Relaxed surfaces of CaAgBi2 (P4/nmm)

Miller indices refer to the conventional cell with roughly a = 4.7 Å, c = 10.2 Å. A slab's termination, or an adsorbate's site, needn't be the most stable one. Unless it was free, the lattice is the bulk crystal's, which may come from another functional.

A (001) slab (2 Ag, 4 Bi and 2 Ca atoms), relaxed in RPBE with the first 4 atoms held:
8
Lattice="4.7256 0 0 0 4.7256 0 0 0 22.6615" pbc="T T F"
Ca 1.181 1.181 6.517
Bi 3.544 3.544 6.643
Ag 3.544 1.181 8.736
Ag 1.181 3.544 8.736
Bi 1.181 1.181 10.663
Ca 3.544 3.544 11.151
Bi 3.544 1.181 13.924
Bi 1.181 3.544 13.924

A (001) slab with H added as an adsorbate (4 Ag, 8 Bi, 4 Ca and 1 H atoms), relaxed in RPBE with the first 8 atoms held:
17
Lattice="4.7256 4.7256 0 -4.7256 4.7256 0 0 0 22.6615" pbc="T T F"
Ca 1.181 1.181 6.517
Ca 1.181 5.907 6.517
Bi -1.181 3.544 6.643
Bi 3.544 3.544 6.643
Ag -1.181 1.181 8.736
Ag -3.544 3.544 8.736
Ag 1.181 3.544 8.736
Ag -1.181 5.907 8.736
Bi 1.181 1.226 10.672
Bi 1.181 5.863 10.672
Ca -1.253 3.544 11.152
Ca -1.11 8.27 11.152
Bi -1.181 1.181 13.787
Bi -1.181 5.907 13.787
Bi -3.544 3.544 14.258
Bi 1.181 3.544 14.339
H 1.181 3.544 16.169

A (001) slab with H added as an adsorbate (4 Ag, 8 Bi, 4 Ca and 1 H atoms), relaxed in RPBE with the first 8 atoms held:
17
Lattice="4.7256 4.7256 0 -4.7256 4.7256 0 0 0 22.6615" pbc="T T F"
Bi -1.181 1.181 6.209
Bi -3.544 3.544 6.209
Bi 1.181 3.544 6.209
Bi -1.181 5.907 6.209
Ca -1.181 3.544 8.95
Ca 3.544 3.544 8.95
Bi 1.181 1.181 9.519
Bi 1.181 5.907 9.519
Ag -1.166 1.22 11.448
Ag -3.271 3.544 11.38
Ag 1.089 3.544 11.372
Ag -1.166 5.868 11.448
Bi -1.046 8.27 13.519
Ca 1.175 1.325 13.691
Bi -1.322 3.544 13.689
Ca 1.175 5.763 13.691
H 1.987 3.544 14.587

A (001) slab (4 Ag, 8 Bi and 4 Ca atoms), relaxed in RPBE with the first 8 atoms held:
16
Lattice="4.7256 4.7256 0 -4.7256 4.7256 0 0 0 22.6615" pbc="T T F"
Ca 1.181 1.181 6.517
Ca 1.181 5.907 6.517
Bi -1.181 3.544 6.643
Bi 3.544 3.544 6.643
Ag -1.181 1.181 8.736
Ag -3.544 3.544 8.736
Ag 1.181 3.544 8.736
Ag -1.181 5.907 8.736
Bi 1.181 1.186 10.644
Bi 1.181 5.903 10.644
Ca -1.174 3.544 11.172
Ca 3.536 3.544 11.172
Bi -1.181 1.181 13.799
Bi -1.181 5.907 13.799
Bi -3.544 3.544 14.225
Bi 1.181 3.544 14.228
